Relaxed structures: OsBr4

In OsBr4, one Os atom in 6 was replaced by Fe or Sb. All runs used one cell of 30 atoms, in which the atoms and the lattice relaxed.

OsBr4 (Cmmm), spin-polarized, relaxed in r2SCAN+rVV10 (VASP):
{"group": "Cmmm", "cell": {"a": 8.385, "b": 8.791, "c": 3.767}, "sites": [["Br", "4g", 0.2115, 0.5, 0], ["Br", "4j", 0, 0.1917, 0.5], ["Os", "2a", 0, 0, 0]]}

OsBr4 (Cmmm), spin-polarized, relaxed in rev-vdW-DF2 (VASP):
{"group": "Cmmm", "cell": {"a": 8.41, "b": 8.663, "c": 3.771}, "sites": [["Br", "4g", 0.2108, 0.5, 0], ["Br", "4j", 0, 0.1949, 0.5], ["Os", "2a", 0, 0, 0]]}

Fe substituting for Os in OsBr4 (Cmmm), 1 in 6, spin-polarized, relaxed in r2SCAN+rVV10 (VASP):
{"group": "Immm", "cell": {"a": 8.35, "b": 8.872, "c": 22.513}, "sites": [["Br", "4e", 0.22, 0.5, 0.5], ["Br", "4f", 0.2104, 0.5, 0], ["Br", "8l", 0, 0.1902, 0.4164], ["Br", "8l", 0, 0.1911, 0.2495], ["Br", "8l", 0, 0.1964, 0.0871], ["Br", "8m", 0.2098, 0.5, 0.3326], ["Br", "8m", 0.211, 0.5, 0.1674], ["Fe", "2a", 0, 0, 0], ["Os", "2c", 0, 0, 0.5], ["Os", "4i", 0, 0, 0.1656], ["Os", "4i", 0, 0, 0.3329]]}

Fe substituting for Os in OsBr4 (Cmmm), 1 in 6, spin-polarized, relaxed in rev-vdW-DF2 (VASP):
{"group": "Immm", "cell": {"a": 8.369, "b": 8.746, "c": 22.529}, "sites": [["Br", "4e", 0.2221, 0.5, 0.5], ["Br", "4f", 0.2098, 0.5, 0], ["Br", "8l", 0, 0.1937, 0.4164], ["Br", "8l", 0, 0.1943, 0.2497], ["Br", "8l", 0, 0.1994, 0.0871], ["Br", "8m", 0.2089, 0.5, 0.3322], ["Br", "8m", 0.2102, 0.5, 0.1674], ["Fe", "2a", 0, 0, 0], ["Os", "2c", 0, 0, 0.5], ["Os", "4i", 0, 0, 0.1654], ["Os", "4i", 0, 0, 0.333]]}

Sb substituting for Os in OsBr4 (Cmmm), 1 in 6, spin-polarized, relaxed in r2SCAN+rVV10 (VASP):
{"group": "Immm", "cell": {"a": 8.418, "b": 8.881, "c": 22.831}, "sites": [["Br", "4e", 0.1881, 0.5, 0.5], ["Br", "4f", 0.2122, 0.5, 0], ["Br", "8l", 0, 0.1884, 0.4167], ["Br", "8l", 0, 0.1905, 0.2514], ["Br", "8l", 0, 0.2022, 0.0921], ["Br", "8m", 0.2125, 0.5, 0.3307], ["Br", "8m", 0.2129, 0.5, 0.1674], ["Os", "2c", 0, 0, 0.5], ["Os", "4i", 0, 0, 0.1696], ["Os", "4i", 0, 0, 0.3344], ["Sb", "2a", 0, 0, 0]]}

Sb substituting for Os in OsBr4 (Cmmm), 1 in 6, spin-polarized, relaxed in rev-vdW-DF2 (VASP):
{"group": "Immm", "cell": {"a": 8.489, "b": 8.714, "c": 22.903}, "sites": [["Br", "4e", 0.1873, 0.5, 0.5], ["Br", "4f", 0.2127, 0.5, 0], ["Br", "8l", 0, 0.1919, 0.4165], ["Br", "8l", 0, 0.195, 0.2515], ["Br", "8l", 0, 0.2068, 0.0931], ["Br", "8m", 0.213, 0.5, 0.3301], ["Br", "8m", 0.2138, 0.5, 0.1683], ["Os", "2c", 0, 0, 0.5], ["Os", "4i", 0, 0, 0.17], ["Os", "4i", 0, 0, 0.3345], ["Sb", "2a", 0, 0, 0]]}
